Relaxed structures: I4/mcm CoSn2(100) on P63/mmc MoS2(0001)

1 cell of CoSn2(100) on 4 of MoS2(0001), with [001] along [1-100]; the film is strained by +1.5% and +0.9% in the plane and −0.5% along its normal. The learned potential PET-MAD placed the film on the substrate, for up to three pairs of terminations. DFT then relaxed up to 6 Å on each side of the interface, with the rest of the substrate held and the rest of the film rigid, and the same atoms of each slab alone.

The interface (8 Co, 16 Mo, 32 S and 16 Sn atoms), relaxed in r2SCAN+rVV10:
72
Lattice="0 5.4989 0 -6.3495 0 0 0 0 50.4" pbc="T T F"
S -4.763 0.918 7.345
S -1.589 0.918 7.345
S -3.176 3.667 7.345
S -0.001 3.667 7.345
Mo -3.177 1.833 8.901
Mo -0.002 1.833 8.901
Mo -4.764 4.583 8.901
Mo -1.59 4.583 8.901
S -4.764 0.918 10.456
S -1.589 0.918 10.456
S -3.177 3.668 10.456
S -0.002 3.668 10.456
S -3.175 1.833 13.506
S 0 1.833 13.506
S -4.762 4.582 13.506
S -1.587 4.582 13.506
Mo -4.762 0.916 15.062
Mo -1.587 0.916 15.062
Mo -3.175 3.666 15.062
Mo 0 3.666 15.062
S -3.175 1.833 16.617
S 0 1.833 16.617
S -4.762 4.582 16.617
S -1.587 4.582 16.617
S -4.762 0.916 19.707
S -1.587 0.916 19.707
S -3.175 3.666 19.707
S 0 3.666 19.707
Mo -3.175 1.833 21.263
Mo 0 1.833 21.263
Mo -4.762 4.582 21.263
Mo -1.587 4.582 21.263
S -4.762 0.916 22.819
S -1.587 0.916 22.819
S -3.175 3.666 22.819
S 0 3.666 22.819
S -3.168 1.829 25.846
S -0.001 1.825 25.844
S -4.757 4.575 25.844
S -1.59 4.579 25.846
Mo -4.754 0.912 27.393
Mo -1.589 0.909 27.405
Mo -3.17 3.659 27.405
Mo -0.004 3.662 27.393
S -6.349 1.832 28.95
S -3.174 1.825 28.969
S -4.759 4.581 28.951
S -1.584 4.574 28.969
Sn -0.846 2.665 31.724
Sn -3.888 5.415 31.723
Co -5.536 1.282 33.051
Co -5.545 4.031 33.05
Sn -3.418 2.662 33.586
Sn -1.314 5.41 33.585
Sn -0.327 2.646 34.913
Sn -4.404 5.397 34.912
Co -2.363 1.262 35.844
Co -2.368 4.011 35.841
Sn -4.484 2.647 36.929
Sn -0.247 5.387 36.928
Sn -1.308 2.645 37.962
Sn -3.425 5.389 37.962
Co -5.54 1.268 38.992
Co -5.542 4.018 38.99
Sn -3.505 2.644 39.962
Sn -1.226 5.393 39.966
Sn -0.218 2.643 41.311
Sn -4.514 5.394 41.315
Co -2.365 1.27 41.812
Co -2.366 4.018 41.813
Sn -4.023 2.643 43.161
Sn -0.703 5.395 43.152

The strained slab of I4/mcm CoSn2(100) alone (8 Co and 16 Sn atoms), relaxed in r2SCAN+rVV10:
24
Lattice="0 5.4989 0 -6.3495 0 0 0 0 25.6" pbc="T T F"
Sn -0.844 2.639 7.064
Sn -3.881 5.39 7.064
Co -5.538 1.265 8.404
Co -5.538 4.014 8.403
Sn -3.399 2.64 8.938
Sn -1.328 5.389 8.937
Sn -0.34 2.639 10.258
Sn -4.387 5.39 10.258
Co -2.364 1.266 11.223
Co -2.363 4.015 11.221
Sn -4.482 2.644 12.288
Sn -0.245 5.385 12.287
Sn -1.305 2.642 13.321
Sn -3.423 5.387 13.32
Co -5.54 4.015 14.349
Co -5.538 1.265 14.351
Sn -3.503 2.641 15.321
Sn -1.223 5.391 15.325
Sn -0.215 2.641 16.669
Sn -4.512 5.391 16.674
Co -2.363 1.267 17.171
Co -2.364 4.015 17.172
Sn -4.021 2.64 18.52
Sn -0.701 5.392 18.511
